Relaxed structures: BaHfAu2Ga2

In BaHfAu2Ga2, a fraction x of the Hf atoms was replaced by Zr. Every composition used one cell of 12 atoms with 2 of these sites, and the atoms and the lattice relaxed.

BaHfAu2Ga2 (Amm2), relaxed in r2SCAN (our DFT code):
{"group": "Amm2", "cell": {"a": 7.887, "b": 4.47, "c": 7.766}, "sites": [["Au", "4c", 0.31, 0, 0.3335], ["Ba", "2a", 0, 0, 0], ["Ga", "4c", 0.3237, 0, 0.6663], ["Hf", "2b", 0.5, 0, 0.0005]]}

BaHfAu2Ga2 (Amm2), relaxed in PBEsol (our DFT code):
{"group": "Amm2", "cell": {"a": 7.785, "b": 4.442, "c": 7.719}, "sites": [["Au", "4c", 0.3096, 0, 0.3335], ["Ba", "2a", 0, 0, 0.9999], ["Ga", "4c", 0.3215, 0, 0.6663], ["Hf", "2b", 0.5, 0, 0.0006]]}

BaHfAu2Ga2 (Amm2), relaxed in BEEF-vdW (VASP):
{"group": "Amm2", "cell": {"a": 7.882, "b": 4.543, "c": 7.895}, "sites": [["Au", "4c", 0.3057, 0, 0.3335], ["Ba", "2a", 0, 0, 0.0002], ["Ga", "4c", 0.3235, 0, 0.6662], ["Hf", "2b", 0.5, 0, 0.0005]]}

BaHfAu2Ga2 (Amm2), relaxed in HSE06 (our DFT code):
{"group": "Amm2", "cell": {"a": 7.898, "b": 4.487, "c": 7.79}, "sites": [["Au", "4c", 0.3106, 0, 0.3335], ["Ba", "2a", 0, 0, 0.0001], ["Ga", "4c", 0.3232, 0, 0.6663], ["Hf", "2b", 0.5, 0, 0.0005]]}

Ba2HfZrAu4Ga4 (Imm2), relaxed in PBEsol (our DFT code):
{"group": "Imm2", "cell": {"a": 4.451, "b": 15.571, "c": 7.735}, "sites": [["Au", "4d", 0, 0.0958, 0.6679], ["Au", "4d", 0, 0.4048, 0.6652], ["Ba", "4d", 0, 0.2498, 0.0002], ["Ga", "4d", 0, 0.0894, 0.3336], ["Ga", "4d", 0, 0.4108, 0.3338], ["Hf", "2a", 0, 0, 0.9996], ["Zr", "2b", 0, 0.5, 0.9992]]}

Ba2HfZrAu4Ga4 (Imm2), relaxed in BEEF-vdW (VASP):
{"group": "Imm2", "cell": {"a": 4.554, "b": 15.77, "c": 7.914}, "sites": [["Au", "4d", 0, 0.0979, 0.668], ["Au", "4d", 0, 0.4028, 0.6651], ["Ba", "4d", 0, 0.2497, 0.9998], ["Ga", "4d", 0, 0.0885, 0.3335], ["Ga", "4d", 0, 0.4118, 0.334], ["Hf", "2a", 0, 0, 0.9997], ["Zr", "2b", 0, 0.5, 0.9993]]}

Ba2HfZrAu4Ga4 (Imm2), relaxed in HSE06 (our DFT code):
{"group": "Imm2", "cell": {"a": 4.495, "b": 15.791, "c": 7.804}, "sites": [["Au", "4d", 0, 0.0953, 0.6678], ["Au", "4d", 0, 0.4052, 0.6653], ["Ba", "4d", 0, 0.2498, 0], ["Ga", "4d", 0, 0.0883, 0.3336], ["Ga", "4d", 0, 0.4117, 0.3338], ["Hf", "2a", 0, 0, 0.9998], ["Zr", "2b", 0, 0.5, 0.9992]]}

BaZrAu2Ga2 (Amm2), relaxed in r2SCAN (our DFT code):
{"group": "Amm2", "cell": {"a": 7.887, "b": 4.495, "c": 7.802}, "sites": [["Au", "4c", 0.308, 0, 0.3334], ["Ba", "2a", 0, 0, 0.9999], ["Ga", "4c", 0.3235, 0, 0.6664], ["Zr", "2b", 0.5, 0, 0.0005]]}

BaZrAu2Ga2 (Amm2), relaxed in PBEsol (our DFT code):
{"group": "Amm2", "cell": {"a": 7.784, "b": 4.461, "c": 7.748}, "sites": [["Au", "4c", 0.3082, 0, 0.3335], ["Ba", "2a", 0, 0, 0.9998], ["Ga", "4c", 0.3213, 0, 0.6663], ["Zr", "2b", 0.5, 0, 0.0006]]}

BaZrAu2Ga2 (Amm2), relaxed in BEEF-vdW (VASP):
{"group": "Amm2", "cell": {"a": 7.889, "b": 4.567, "c": 7.93}, "sites": [["Au", "4c", 0.304, 0, 0.3334], ["Ba", "2a", 0, 0, 0.0002], ["Ga", "4c", 0.3231, 0, 0.6663], ["Zr", "2b", 0.5, 0, 0.0005]]}

BaZrAu2Ga2 (Amm2), relaxed in HSE06 (our DFT code):
{"group": "Amm2", "cell": {"a": 7.894, "b": 4.504, "c": 7.817}, "sites": [["Au", "4c", 0.3092, 0, 0.3334], ["Ba", "2a", 0, 0, 0], ["Ga", "4c", 0.3236, 0, 0.6663], ["Zr", "2b", 0.5, 0, 0.0004]]}
